Relaxed point defects in SiO2 (I-42d)

Each is one defect in a periodic cell, named by the atoms that it adds and removes. Nearby atoms may have rearranged, and its site needn't be the most stable one. Unless it was free, the lattice is the bulk crystal's, which may come from another functional.

One interstitial Au atom (AuO48Si24, net moment 1 μB), relaxed in r2SCAN with the lattice free:
73
Lattice="0.0037 -4.9913 7.3143 -0.0037 4.9913 7.3144 -14.9942 -14.9629 0" pbc="T T T"
Si -9.995 -9.983 0.031
Au -2.498 -2.501 0.013
O -4.656 -4.011 1.139
O -0.34 -0.991 1.139
O -1.206 -2.91 2.736
O -3.789 -2.092 2.736
O -11.277 -12.942 2.765
O -13.757 -12.02 2.795
O -6.233 -7.945 2.795
O -8.713 -7.024 2.765
Si -2.498 -2.501 3.619
Si -12.515 -12.503 3.7
Si -7.475 -7.463 3.7
O -2.914 -3.754 4.53
O -2.082 -1.249 4.53
O -12.964 -13.774 4.587
O -12.053 -11.281 4.648
O -7.937 -8.684 4.648
O -7.026 -6.191 4.587
Si -2.507 -5.01 5.445
Si -2.489 0.008 5.445
Si -12.467 -14.985 5.532
Si -12.496 -10.006 5.531
Si -7.494 -9.959 5.531
Si -7.523 -4.98 5.532
O -3.844 -5.392 6.271
O -1.152 0.39 6.271
O -11.217 -14.483 6.419
O -13.769 -10.41 6.436
O -8.739 -10.417 6.448
O -6.221 -9.555 6.436
O -11.251 -9.548 6.448
O -8.773 -5.482 6.419
O -1.289 -4.581 6.413
O -3.707 -0.421 6.413
O -13.678 -15.422 6.505
O -6.313 -4.543 6.505
Si -14.986 -19.841 7.329
Si -14.954 -14.869 7.32
Si -5.036 -5.096 7.32
Si -5.004 -0.124 7.329
Si -9.995 -9.983 7.361
O -14.543 -18.468 8.054
O -14.544 -13.511 8.093
O -5.446 -6.455 8.093
O -5.447 -1.497 8.054
O -9.51 -13.735 8.262
O -10.435 -11.239 8.271
O -9.555 -8.726 8.271
O -10.48 -6.23 8.262
O -4.558 -3.971 8.371
O -0.438 -1.031 8.371
Si -14.987 -17.349 9.129
Si -5.003 -2.616 9.129
Si -9.962 -12.485 9.18
Si -14.958 -12.365 9.16
Si -5.032 -7.6 9.16
Si -10.028 -7.48 9.18
O -1.247 -2.94 9.979
O -3.749 -2.062 9.979
O -11.191 -12.945 10.116
O -13.687 -12.05 10.098
O -6.303 -7.915 10.098
O -8.799 -7.02 10.116
Si -2.498 -2.501 10.899
Si -12.451 -12.501 11.02
Si -7.539 -7.464 11.02
O -2.939 -3.761 11.807
O -2.057 -1.242 11.807
O -12.92 -13.763 11.905
O -7.07 -6.203 11.905
O -12.015 -11.265 11.963
O -7.975 -8.701 11.963
